Relaxed structures from a DFT study of these cases:
- an O vacancy with added F near the interface of Al2O3 on Si(001)
- an O vacancy near the interface of Al2O3 on Si(001)

They can include metastable forms and reference structures, such as a clean host or a free molecule. Learned potentials proposed many of the starting structures, and made any amorphous part.

A periodic cell (Al54FH4O92Si104, charge -1), relaxed in r2SCAN:
255
Lattice="10.8885 0 0 0 10.8885 0 0.0498 0.3116 31.9149" pbc="T T T"
O 1.45 4.256 0.028
O 4.04 7.109 0.095
Si 8.372 2.589 0.546
Si 0.237 5.307 0.521
Si 5.109 5.935 0.524
Si 6.007 10.442 0.493
Si 7.741 8.779 0.635
Si 10.7 0.449 0.678
Si 2.565 3.205 0.685
Si 3.047 8.269 0.706
Si 6.869 1.352 1.838
Si 1.385 6.978 1.797
Si 6.808 6.988 1.831
Si 1.436 1.565 1.947
Si 9.567 4.178 1.869
Si 9.498 9.711 1.88
Si 4.107 4.358 1.973
Si 4.313 9.694 1.995
Si 5.52 2.862 3.144
Si 2.847 0.175 3.228
Si 8.21 5.609 3.156
Si 0.042 8.332 3.168
Si 8.212 0.155 3.345
Si 0.013 2.872 3.315
Si 2.712 5.679 3.303
Si 5.548 8.286 3.367
Si 6.861 4.239 4.54
Si 1.423 9.695 4.546
Si 4.16 1.563 4.59
Si 1.387 4.268 4.636
Si 9.562 6.978 4.555
Si 9.572 1.521 4.678
Si 4.11 6.979 4.668
Si 6.886 9.662 4.701
Si 5.497 5.584 5.946
Si 0.079 0.148 5.962
Si 5.496 0.186 5.977
Si 2.777 2.9 5.961
Si 8.201 2.915 5.975
Si 0.026 5.636 5.965
Si 8.252 8.306 6.009
Si 2.756 8.362 5.977
Si 1.422 1.524 7.329
Si 6.856 1.545 7.346
Si 4.138 4.251 7.323
Si 9.567 4.272 7.337
Si 6.852 6.948 7.333
Si 1.402 6.99 7.334
Si 4.122 9.716 7.334
Si 9.613 9.692 7.339
Si 2.766 0.166 8.706
Si 8.242 0.173 8.685
Si 0.044 2.89 8.682
Si 5.486 2.907 8.694
Si 2.783 5.622 8.676
Si 8.214 5.616 8.712
Si 0.062 8.348 8.709
Si 5.494 8.344 8.678
Si 4.136 1.53 10.035
Si 1.416 4.256 10.03
Si 4.137 6.986 10.049
Si 6.878 9.698 10.042
Si 9.579 1.534 10.08
Si 6.853 4.256 10.065
Si 9.57 7.01 10.054
Si 1.403 9.701 10.086
Si 5.534 0.204 11.377
Si 2.763 2.872 11.381
Si 8.182 2.88 11.437
Si 0.051 5.64 11.367
Si 5.533 5.658 11.414
Si 2.769 8.329 11.42
Si 0.032 0.16 11.465
Si 8.225 8.356 11.45
Si 4.183 4.22 12.667
Si 9.543 4.316 12.706
Si 4.183 9.72 12.686
Si 1.419 1.527 12.792
Si 6.844 1.519 12.849
Si 1.381 6.966 12.779
Si 6.891 7.001 12.848
Si 9.53 9.722 12.874
Si 10.863 2.955 14.03
Si 2.815 5.53 13.98
Si 2.877 0.158 14.082
Si 5.529 8.456 14.118
Si 5.446 2.907 14.152
Si 8.266 5.606 14.215
Si 10.897 8.313 14.187
Si 8.123 0.152 14.312
Si 4.144 6.965 15.232
Si 1.446 4.199 15.349
Si 1.505 9.67 15.402
Si 9.547 1.657 15.499
Si 6.845 4.221 15.537
Si 4.188 1.492 15.563
Si 9.555 6.985 15.679
Si 6.649 9.792 15.77
Si 0.524 0.621 16.394
Si 2.222 2.295 16.532
Si 5.677 5.918 16.642
Si 2.648 8.042 16.636
Si 0.445 5.773 16.739
Si 8.109 2.837 17.027
Si 7.901 8.166 17.009
Si 4.804 10.747 17.134
O 1.485 6.981 17.165
O 6.806 6.946 17.305
F 7.208 1.459 17.559
H 4.881 5.355 17.749
H 0.191 0.364 17.831
O 3.574 8.353 17.894
O 2.186 2.366 18.21
O 0.389 4.994 18.188
O 8.476 8.772 18.396
O 8.409 3.422 18.477
O 5.257 0.441 18.777
Al 1.619 0.82 19.218
Al 1.052 3.599 19.215
O 1.506 9.986 19.284
Al 6.986 0.86 19.381
O 8.769 0.6 19.589
O 2.478 4.663 19.59
Al 3.71 8.174 19.567
O 0.354 2.019 19.681
Al 1.131 6.026 19.736
O 5.436 7.588 19.698
O 5.393 4.697 19.827
O 7.924 5.594 19.88
Al 8.644 9.632 19.93
Al 7.704 3.761 20.141
Al 6.264 6.122 20.082
O 10.666 7.199 20.068
O 2.214 7.427 20.128
O 6.633 2.305 20.291
Al 4.429 0.211 20.404
Al 0.847 8.761 20.366
O 6.925 10.168 20.373
O 2.871 1.031 20.489
Al 9.838 1.568 20.617
Al 3.886 4.41 20.563
O 0.259 4.661 20.563
Al 9.122 6.614 20.711
O 4.277 9.403 20.715
O 10.165 9.62 20.814
Al 6.029 8.729 20.982
O 8.079 8.086 21.098
O 9.103 3.11 21.182
O 4.128 3.01 21.613
O 6.145 6.545 21.84
O 5.238 0.728 21.91
Al 2.79 1.892 22.032
Al 5.864 2.491 22.035
O 3.426 5.468 22.019
O 10.603 0.917 22.056
O 6.949 4.03 22.066
Al 10.449 4.401 22.14
O 1.374 9.211 22.127
O 9.1 5.672 22.247
O 1.511 3.109 22.372
Al 10.641 10.024 22.523
Al 4.671 6.434 22.773
O 6.215 9.112 22.752
O 7.375 1.648 22.909
Al 8.214 8.42 22.89
Al 6.674 10.914 22.889
Al 8.333 3.096 22.984
Al 2.181 4.628 22.976
O 0.728 5.585 23.056
Al 7.231 5.553 23.107
O 10.003 8.288 23.185
O 2.174 0.893 23.334
O 3.989 7.937 23.263
O 8.352 10.192 23.26
Al 2.433 8.741 23.403
Al 0.422 1.791 23.519
O 10.074 3.155 23.472
Al 10.908 6.968 23.939
O 5.297 2.718 23.963
O 5.491 5.56 24.034
O 7.673 7.13 23.973
O 7.953 4.327 24.326
Al 4.989 9.161 24.271
O 10.751 10.806 24.257
O 2.99 4.107 24.434
O 5.738 10.813 24.493
O 1.472 7.815 24.574
Al 4.754 4.181 24.713
O 3.205 9.739 24.717
Al 9.133 10.469 24.841
Al 2.155 0.428 25.081
Al 5.083 1.408 25.079
O 1.042 2.036 25.311
O 10.26 6.147 25.36
Al 8.876 5.055 25.594
Al 7.405 7.668 25.648
O 3.455 1.556 25.7
O 5.718 8.283 25.652
O 8.559 9.035 25.716
Al 2.32 3.14 25.855
O 8.564 0.6 26.191
Al 2.008 8.428 26.19
O 1.445 10.208 26.434
O 4.497 4.325 26.492
O 7.731 6.092 26.455
O 5.879 2.002 26.562
O 1.856 4.899 26.564
O 9.879 4.219 26.815
O 3.476 7.427 26.758
Al 0.288 5.74 26.912
Al 3.403 5.693 27.06
Al 7.36 1.364 27.176
O 0.806 7.515 27.183
Al 5.191 8.104 27.419
Al 8.233 9.745 27.373
O 2.738 2.878 27.732
Al 4.732 2.852 27.677
O 7.25 8.286 27.698
Al 0.414 10.86 27.732
Al 9.676 2.973 27.992
O 9.945 9.72 27.965
O 7.965 2.645 28.173
Al 7.619 6.586 28.176
O 7.057 10.884 28.221
O 10.618 1.515 28.333
O 5.655 6.532 28.259
O 4.685 9.419 28.383
O 9.44 6.889 28.536
Al 10.652 8.127 28.486
O 0.518 5.229 28.683
O 4.433 1.346 28.777
O 3.322 5.27 28.844
Al 1.908 4.19 28.855
O 1.799 10.936 28.927
Al 2.704 1.536 28.95
O 5.605 3.767 28.957
Al 5.457 10.748 29.121
O 7.963 5.221 29.295
Al 5.005 5.391 29.415
Al 7.289 3.632 29.527
Al 9.816 5.408 29.617
O 9.906 3.513 29.679
O 1.646 2.693 29.889
O 0.576 8.572 29.891
Al 10.852 2.075 30.178
Al 1.403 9.942 30.372
O 5.71 10.923 30.837
O 0.394 0.429 31.026
O 5.531 5.562 31.03
O 7.539 3.16 31.15
O 10.29 6.021 31.164
H 8.208 8.719 31.162
H 3.432 2.898 31.517
O 2.635 9.633 31.49
O 9.792 1.994 31.878

A periodic cell (Al54FH4O92Si104, net moment 1 μB), relaxed in r2SCAN:
255
Lattice="10.8885 0 0 0 10.8885 0 0.0498 0.3116 31.9149" pbc="T T T"
O 1.425 4.214 0.053
O 4.004 7.067 0.114
Si 8.353 2.569 0.542
Si 0.221 5.28 0.534
Si 5.086 5.903 0.536
Si 5.985 10.414 0.491
Si 7.711 8.74 0.638
Si 10.68 0.434 0.672
Si 2.54 3.162 0.709
Si 3.021 8.234 0.726
Si 6.848 1.32 1.837
Si 1.362 6.94 1.821
Si 6.779 6.954 1.847
Si 9.541 4.149 1.877
Si 9.474 9.678 1.871
Si 1.404 1.527 1.97
Si 4.085 4.317 1.986
Si 4.293 9.659 2.004
Si 2.812 0.125 3.238
Si 5.488 2.809 3.158
Si 8.174 5.565 3.167
Si 10.89 8.289 3.177
Si 8.181 0.109 3.346
Si 10.864 2.832 3.328
Si 2.684 5.63 3.321
Si 5.515 8.243 3.38
Si 6.827 4.188 4.549
Si 4.123 1.504 4.606
Si 9.525 6.928 4.569
Si 1.386 9.645 4.556
Si 9.536 1.471 4.687
Si 1.354 4.216 4.653
Si 4.08 6.93 4.682
Si 6.854 9.613 4.714
Si 0.038 0.091 5.973
Si 5.45 0.117 5.998
Si 2.736 2.836 5.978
Si 8.16 2.857 5.984
Si 5.46 5.525 5.959
Si 10.873 5.577 5.981
Si 8.209 8.246 6.026
Si 2.713 8.304 5.986
Si 6.811 1.484 7.349
Si 4.102 4.186 7.333
Si 1.364 6.93 7.342
Si 1.377 1.458 7.35
Si 9.525 4.205 7.355
Si 6.812 6.878 7.355
Si 4.071 9.639 7.363
Si 9.573 9.629 7.351
Si 2.712 0.094 8.736
Si 8.188 0.109 8.684
Si 5.443 2.834 8.707
Si 10.881 2.816 8.706
Si 8.17 5.538 8.738
Si 2.738 5.55 8.679
Si 5.437 8.25 8.708
Si 0.02 8.278 8.719
Si 1.372 4.194 10.035
Si 6.82 9.634 10.033
Si 4.088 1.466 10.054
Si 9.512 1.454 10.098
Si 6.813 4.16 10.092
Si 4.09 6.867 10.092
Si 9.537 6.934 10.064
Si 1.342 9.623 10.12
Si 5.482 0.126 11.388
Si 2.713 2.815 11.392
Si 10.895 5.554 11.388
Si 2.711 8.226 11.438
Si 8.17 8.293 11.418
Si 8.129 2.786 11.485
Si 5.485 5.516 11.471
Si 10.833 10.967 11.49
Si 9.509 4.226 12.735
Si 4.132 9.623 12.677
Si 1.327 1.493 12.764
Si 4.139 4.067 12.773
Si 1.333 6.87 12.817
Si 6.874 6.919 12.803
Si 6.787 1.397 12.904
Si 9.422 9.634 12.899
Si 2.784 5.444 14.04
Si 2.75 10.959 13.982
Si 10.801 2.866 14.095
Si 5.516 8.351 14.075
Si 8.23 5.558 14.193
Si 10.776 8.205 14.182
Si 5.404 2.708 14.291
Si 8.054 10.951 14.406
Si 4.154 6.915 15.246
Si 1.316 9.679 15.294
Si 1.407 4.128 15.402
Si 6.83 4.175 15.501
Si 3.991 1.221 15.611
Si 9.428 1.618 15.596
Si 9.542 6.86 15.741
Si 6.636 9.527 15.827
Si 0.4 0.565 16.489
Si 2.657 8.193 16.45
Si 2.136 2.207 16.596
Si 5.638 5.799 16.657
Si 0.556 5.816 16.77
Si 8.44 3.313 16.961
O 1.627 7.076 17.122
Si 7.897 7.971 17.125
Si 4.817 10.462 17.212
O 6.772 6.737 17.513
O 3.679 9.062 17.555
F 7.003 0.863 17.685
H 4.769 5.187 17.681
H 0.177 11.059 17.917
O 0.523 5.074 18.233
O 2.263 2.314 18.256
O 8.105 3.267 18.525
O 8.484 8.661 18.461
O 4.791 11.05 18.741
Al 1.708 0.826 19.33
Al 1.163 3.6 19.256
O 1.826 9.944 19.323
Al 7.109 0.916 19.39
O 5.3 7.805 19.427
Al 3.595 8.582 19.412
O 2.595 4.664 19.56
O 8.822 0.599 19.702
O 0.391 2.023 19.665
Al 6.258 6.344 19.716
O 5.544 4.763 19.79
O 7.926 5.706 19.824
Al 1.228 6.03 19.752
O 2.285 7.492 19.888
Al 8.649 9.644 19.963
Al 7.462 3.863 20.143
O 10.749 7.179 20.135
O 6.505 2.264 20.32
O 6.839 10.188 20.28
Al 0.911 8.747 20.363
Al 4.448 0.222 20.515
Al 4.005 4.474 20.544
O 2.907 1.09 20.596
Al 9.863 1.658 20.638
O 0.387 4.637 20.588
Al 9.126 6.685 20.685
O 10.274 9.659 20.727
O 4.226 9.419 20.858
Al 5.944 8.711 20.984
O 9.05 3.176 21.131
O 8.159 8.186 21.102
O 4.184 3.103 21.633
O 6.037 6.823 21.565
O 3.428 5.553 21.943
O 5.203 0.768 22.027
O 10.654 0.96 22.041
O 6.929 4.099 22.025
Al 2.888 1.957 22.12
Al 5.863 2.517 22.093
Al 10.456 4.48 22.123
O 1.421 9.201 22.105
O 9.094 5.719 22.204
O 1.584 3.136 22.421
Al 10.695 10.06 22.491
Al 4.688 6.54 22.645
O 6.253 9.182 22.757
O 7.385 1.707 22.907
Al 8.364 3.141 22.926
Al 2.21 4.7 22.943
Al 8.223 8.5 22.89
Al 6.692 10.965 22.943
O 0.743 5.653 23.029
Al 7.29 5.591 23.076
O 10.022 8.346 23.167
O 8.391 10.27 23.246
O 2.218 0.907 23.349
O 4.017 7.979 23.301
O 10.105 3.204 23.41
Al 2.474 8.803 23.417
Al 0.48 1.85 23.497
O 5.54 5.605 23.85
Al 0.05 7.036 23.939
O 7.673 7.172 23.923
O 5.321 2.778 23.974
O 10.805 10.834 24.237
O 7.991 4.369 24.28
Al 5.019 9.205 24.292
O 3.035 4.207 24.406
O 5.781 10.857 24.547
O 1.494 7.881 24.575
Al 4.796 4.282 24.668
O 3.24 9.786 24.745
Al 9.189 10.506 24.83
Al 2.175 0.477 25.098
Al 5.11 1.464 25.094
O 1.073 2.105 25.287
O 10.281 6.183 25.341
Al 8.907 5.076 25.576
Al 7.434 7.694 25.629
O 5.749 8.298 25.645
O 3.479 1.621 25.694
O 8.588 9.062 25.677
Al 2.356 3.209 25.827
O 8.593 0.621 26.184
Al 2.042 8.476 26.194
O 7.748 6.11 26.424
O 1.469 10.257 26.444
O 4.539 4.399 26.454
O 1.878 4.942 26.541
O 5.916 2.058 26.56
O 9.902 4.243 26.8
O 3.506 7.468 26.754
Al 0.308 5.775 26.905
Al 3.42 5.736 27.048
Al 7.389 1.393 27.171
O 0.835 7.548 27.172
Al 8.258 9.778 27.344
Al 5.223 8.133 27.413
O 2.78 2.93 27.722
Al 4.758 2.901 27.661
O 7.291 8.308 27.666
Al 0.438 10.883 27.75
O 9.964 9.743 27.944
Al 9.706 3.003 27.99
O 7.995 2.671 28.17
Al 7.647 6.606 28.157
O 7.08 10.909 28.208
O 10.644 1.541 28.332
O 5.694 6.57 28.266
O 4.711 9.45 28.366
O 9.472 6.897 28.507
Al 10.669 8.154 28.467
O 0.543 5.246 28.672
O 4.465 1.381 28.761
O 3.347 5.311 28.83
Al 2.736 1.57 28.935
O 5.63 3.807 28.939
Al 1.939 4.221 28.852
O 1.831 10.966 28.939
Al 5.479 10.777 29.11
O 7.988 5.245 29.288
Al 5.028 5.426 29.41
Al 7.309 3.657 29.521
Al 9.841 5.427 29.612
O 9.93 3.534 29.683
O 1.672 2.719 29.873
O 0.583 8.606 29.873
Al 10.878 2.096 30.177
Al 1.423 9.961 30.375
O 5.7 10.916 30.836
O 0.409 0.447 31.026
O 5.527 5.554 31.037
O 7.535 3.163 31.143
O 10.303 6.025 31.169
H 8.173 8.667 31.168
O 2.616 9.609 31.52
H 3.402 2.837 31.55
O 9.775 1.981 31.878

A periodic cell (Al54FH4O92Si104, charge +1), relaxed in r2SCAN:
255
Lattice="10.8885 0 0 0 10.8885 0 0.0498 0.3116 31.9149" pbc="T T T"
O 1.439 4.227 0.035
O 4.013 7.071 0.112
Si 8.356 2.569 0.544
Si 0.229 5.284 0.527
Si 5.092 5.906 0.535
Si 5.988 10.418 0.487
Si 7.716 8.746 0.637
Si 10.682 0.429 0.677
Si 2.548 3.171 0.703
Si 3.026 8.238 0.718
Si 6.849 1.323 1.838
Si 1.367 6.946 1.815
Si 6.786 6.959 1.844
Si 9.549 4.153 1.872
Si 9.476 9.681 1.877
Si 1.411 1.535 1.964
Si 4.09 4.324 1.987
Si 4.296 9.665 1.998
Si 2.82 0.135 3.234
Si 5.494 2.816 3.156
Si 8.184 5.57 3.164
Si 0.01 8.295 3.176
Si 8.185 0.117 3.347
Si 10.872 2.84 3.325
Si 2.689 5.641 3.318
Si 5.521 8.252 3.375
Si 6.836 4.195 4.547
Si 4.131 1.513 4.604
Si 1.361 4.227 4.649
Si 9.535 6.936 4.567
Si 1.394 9.654 4.553
Si 9.543 1.481 4.685
Si 4.086 6.941 4.679
Si 6.858 9.621 4.712
Si 0.046 0.102 5.968
Si 5.459 0.128 5.998
Si 2.744 2.849 5.974
Si 8.168 2.866 5.986
Si 5.469 5.536 5.954
Si 10.884 5.589 5.98
Si 2.723 8.316 5.985
Si 8.219 8.257 6.021
Si 1.385 1.472 7.343
Si 4.109 4.199 7.329
Si 1.375 6.944 7.344
Si 6.822 6.89 7.348
Si 9.581 9.642 7.346
Si 6.82 1.493 7.354
Si 9.534 4.219 7.352
Si 4.083 9.652 7.363
Si 2.722 0.113 8.728
Si 8.199 0.113 8.689
Si 10.891 2.83 8.7
Si 5.451 2.853 8.704
Si 2.75 5.564 8.681
Si 8.181 5.556 8.732
Si 0.03 8.297 8.716
Si 5.451 8.26 8.704
Si 4.093 1.486 10.05
Si 1.378 4.208 10.033
Si 6.834 9.632 10.042
Si 9.525 1.47 10.092
Si 6.823 4.182 10.087
Si 4.109 6.881 10.092
Si 9.546 6.954 10.062
Si 1.357 9.644 10.113
Si 5.49 0.139 11.372
Si 2.719 2.835 11.394
Si 10.903 5.577 11.383
Si 2.73 8.247 11.426
Si 8.182 8.289 11.442
Si 8.139 2.807 11.472
Si 5.506 5.535 11.48
Si 10.853 10.993 11.485
Si 9.508 4.253 12.725
Si 4.145 9.647 12.67
Si 1.339 1.516 12.775
Si 4.144 4.093 12.771
Si 1.356 6.891 12.798
Si 6.788 1.42 12.876
Si 6.892 6.913 12.85
Si 9.454 9.652 12.889
Si 2.809 5.489 14.04
Si 2.763 10.974 13.986
Si 10.821 2.927 14.083
Si 5.53 8.388 14.076
Si 10.816 8.224 14.166
Si 5.39 2.706 14.272
Si 8.247 5.524 14.251
Si 8.075 10.991 14.36
Si 4.178 6.955 15.262
Si 1.342 9.698 15.303
Si 1.44 4.166 15.4
Si 9.473 1.633 15.547
Si 6.779 4.135 15.544
Si 3.982 1.235 15.632
Si 9.588 6.899 15.718
Si 6.689 9.572 15.8
Si 0.405 0.575 16.477
Si 2.692 8.241 16.476
Si 2.126 2.235 16.605
Si 5.659 5.836 16.668
Si 0.593 5.864 16.758
Si 8.021 2.809 17.065
O 1.664 7.113 17.128
Si 7.947 8.005 17.078
Si 4.863 10.482 17.217
O 6.848 6.772 17.387
F 7.071 1.426 17.58
O 3.745 9.118 17.632
H 4.799 5.304 17.742
H 0.091 0.207 17.886
O 0.513 5.114 18.208
O 2.211 2.353 18.265
O 8.5 8.695 18.424
O 8.3 3.429 18.493
O 5.119 0.261 18.75
Al 1.623 0.868 19.314
Al 1.067 3.638 19.261
O 1.668 10.018 19.261
Al 6.96 0.84 19.421
O 5.395 7.724 19.434
Al 3.722 8.404 19.405
O 8.732 0.604 19.594
O 0.316 2.05 19.649
O 2.513 4.669 19.621
O 5.461 4.75 19.801
Al 1.192 6.057 19.757
O 7.927 5.673 19.869
Al 6.26 6.258 19.872
O 2.29 7.508 19.854
Al 8.641 9.621 19.945
O 10.747 7.228 20.137
Al 7.586 3.826 20.162
O 6.543 2.297 20.277
Al 0.896 8.803 20.333
O 6.881 10.13 20.319
Al 4.396 0.208 20.506
O 0.247 4.695 20.542
O 2.873 1.081 20.558
Al 9.8 1.606 20.61
Al 3.947 4.463 20.566
Al 9.159 6.639 20.722
O 10.228 9.685 20.732
O 4.255 9.393 20.762
Al 5.995 8.675 21.007
O 9.048 3.134 21.148
O 8.151 8.135 21.104
O 4.151 3.072 21.626
O 6.03 6.798 21.628
O 5.239 0.747 21.951
O 10.622 0.954 22.02
O 6.93 4.093 22.026
O 3.424 5.551 21.968
Al 2.791 1.994 22.074
Al 5.855 2.518 22.072
O 1.408 9.229 22.086
Al 10.497 4.433 22.153
O 9.106 5.679 22.242
O 1.513 3.208 22.332
Al 10.659 10.057 22.487
Al 4.674 6.524 22.701
O 6.238 9.168 22.759
O 7.379 1.693 22.88
Al 8.353 3.13 22.947
Al 8.227 8.475 22.897
Al 6.692 10.952 22.925
Al 2.205 4.708 22.963
O 0.746 5.659 23.032
Al 7.285 5.57 23.109
O 10.022 8.336 23.161
O 8.386 10.252 23.227
O 2.165 0.966 23.335
O 3.994 7.986 23.285
O 10.088 3.174 23.441
Al 2.449 8.809 23.41
Al 0.411 1.792 23.538
O 5.529 5.585 23.889
O 7.665 7.159 23.934
O 5.323 2.761 23.957
Al 10.924 7.026 23.95
O 10.764 10.856 24.224
O 7.973 4.343 24.302
Al 5.001 9.214 24.284
O 3.024 4.151 24.392
O 5.779 10.859 24.522
O 1.478 7.893 24.575
Al 4.784 4.247 24.68
O 3.239 9.835 24.674
Al 9.152 10.509 24.828
Al 2.186 0.485 25.092
Al 5.109 1.459 25.091
O 1.057 2.083 25.309
O 10.264 6.169 25.342
Al 8.89 5.064 25.591
Al 7.411 7.69 25.642
O 5.721 8.297 25.636
O 3.477 1.622 25.694
O 8.563 9.064 25.666
Al 2.334 3.202 25.845
O 8.573 0.629 26.174
Al 2 8.45 26.217
O 7.728 6.099 26.426
O 1.466 10.241 26.425
O 4.51 4.382 26.458
O 1.864 4.948 26.502
O 5.906 2.058 26.558
O 9.891 4.232 26.806
O 3.479 7.462 26.752
Al 0.295 5.751 26.909
Al 3.395 5.725 27.054
Al 7.375 1.391 27.176
O 0.804 7.529 27.178
Al 8.241 9.77 27.342
Al 5.199 8.126 27.41
O 7.276 8.295 27.648
O 2.749 2.929 27.734
Al 4.739 2.891 27.666
Al 0.43 10.872 27.74
O 9.952 9.733 27.928
Al 9.695 2.99 27.999
O 7.983 2.663 28.179
Al 7.628 6.593 28.16
O 7.065 10.899 28.201
O 10.632 1.527 28.334
O 5.673 6.564 28.261
O 4.696 9.446 28.361
O 9.451 6.886 28.513
Al 10.643 8.144 28.475
O 0.537 5.229 28.671
O 4.447 1.372 28.754
O 3.328 5.303 28.837
Al 2.718 1.557 28.938
O 5.612 3.8 28.941
Al 1.927 4.207 28.908
O 1.818 10.95 28.928
Al 5.465 10.77 29.11
O 7.973 5.233 29.288
Al 5.014 5.42 29.413
Al 7.29 3.648 29.528
Al 9.827 5.415 29.615
O 9.926 3.524 29.687
O 1.662 2.694 29.897
O 0.568 8.6 29.872
Al 10.861 2.078 30.185
Al 1.414 9.95 30.372
O 5.699 10.919 30.832
O 0.401 0.433 31.03
O 5.526 5.552 31.035
O 7.533 3.158 31.147
O 10.303 6.022 31.163
H 8.184 8.673 31.168
H 3.42 2.853 31.547
O 2.621 9.604 31.504
O 9.775 1.976 31.879
